Relaxed crystal structures

Lu6C2O2N (C2/m), relaxed in r2SCAN:
{"group": "C2/m", "cell": {"a": 5.907, "b": 10.197, "c": 5.856, "beta": 109.75}, "sites": [["Lu", "4i", 0.2445, 0, 0.767], ["Lu", "8j", 0.2436, 0.1708, 0.2409], ["C", "4g", 0, 0.333, 0], ["O", "4h", 0, 0.167, 0.5], ["N", "2a", 0, 0, 0]]}

Y6C2O2N (P-3m1), relaxed in r2SCAN:
{"group": "P-3m1", "cell": {"a": 3.515, "c": 17.383}, "sites": [["N", "1a", 0, 0, 0], ["Y", "2d", "1/3", "2/3", 0.0774], ["O", "2d", "2/3", "1/3", 0.1551], ["Y", "2c", 0, 0, 0.2425], ["C", "2d", "1/3", "2/3", 0.3228], ["Y", "2d", "2/3", "1/3", 0.3988]]}

Sc6C2O2N (P-3m1), relaxed in r2SCAN:
{"group": "P-3m1", "cell": {"a": 3.235, "c": 15.946}, "sites": [["N", "1a", 0, 0, 0], ["Sc", "2d", "1/3", "2/3", 0.0776], ["O", "2d", "2/3", "1/3", 0.1574], ["Sc", "2c", 0, 0, 0.2468], ["C", "2d", "1/3", "2/3", 0.3261], ["Sc", "2d", "2/3", "1/3", 0.4032]]}

Tm6C2O2N (P-3m1), relaxed in r2SCAN:
{"group": "P-3m1", "cell": {"a": 3.434, "c": 16.921}, "sites": [["N", "1a", 0, 0, 0], ["Tm", "2d", "1/3", "2/3", 0.078], ["O", "2d", "2/3", "1/3", 0.1547], ["Tm", "2c", 0, 0, 0.2443], ["C", "2d", "1/3", "2/3", 0.3233], ["Tm", "2d", "2/3", "1/3", 0.401]]}

Sc6C2O2N (C2/m), relaxed in r2SCAN:
{"group": "C2/m", "cell": {"a": 5.619, "b": 9.695, "c": 5.57, "beta": 109.65}, "sites": [["Sc", "4i", 0.2426, 0, 0.7683], ["Sc", "8j", 0.2417, 0.1717, 0.2404], ["C", "4g", 0, 0.3335, 0], ["O", "4h", 0, 0.1663, 0.5], ["N", "2a", 0, 0, 0]]}

Sc6C2O2N (C2/m), relaxed in PBEsol:
{"group": "C2/m", "cell": {"a": 5.55, "b": 9.568, "c": 5.581, "beta": 109.8}, "sites": [["Sc", "4i", 0.2348, 0, 0.7572], ["Sc", "8j", 0.2396, 0.1717, 0.2498], ["O", "4g", 0, 0.3327, 0], ["C", "4h", 0, 0.1674, 0.5], ["N", "2a", 0, 0, 0]]}

Sc6C2O2N (C2/m), relaxed in r2SCAN:
{"group": "C2/m", "cell": {"a": 10.653, "b": 3.236, "c": 9.132, "beta": 114.69}, "sites": [["Sc", "4i", 0.0001, 0, 0.7416], ["Sc", "4i", 0.6784, 0, 0.0889], ["Sc", "4i", 0.6618, 0, 0.5849], ["C", "4i", 0.6628, 0, 0.8296], ["O", "4i", 0.6718, 0, 0.3416], ["N", "2c", 0, 0, 0.5]]}

Zr6C2ON2 (C2/m), relaxed in r2SCAN:
{"group": "C2/m", "cell": {"a": 5.697, "b": 9.824, "c": 5.672, "beta": 109.52}, "sites": [["Zr", "4i", 0.2455, 0, 0.7571], ["Zr", "8j", 0.247, 0.1764, 0.2498], ["C", "4g", 0, 0.3327, 0], ["N", "4h", 0, 0.1667, 0.5], ["O", "2a", 0, 0, 0]]}
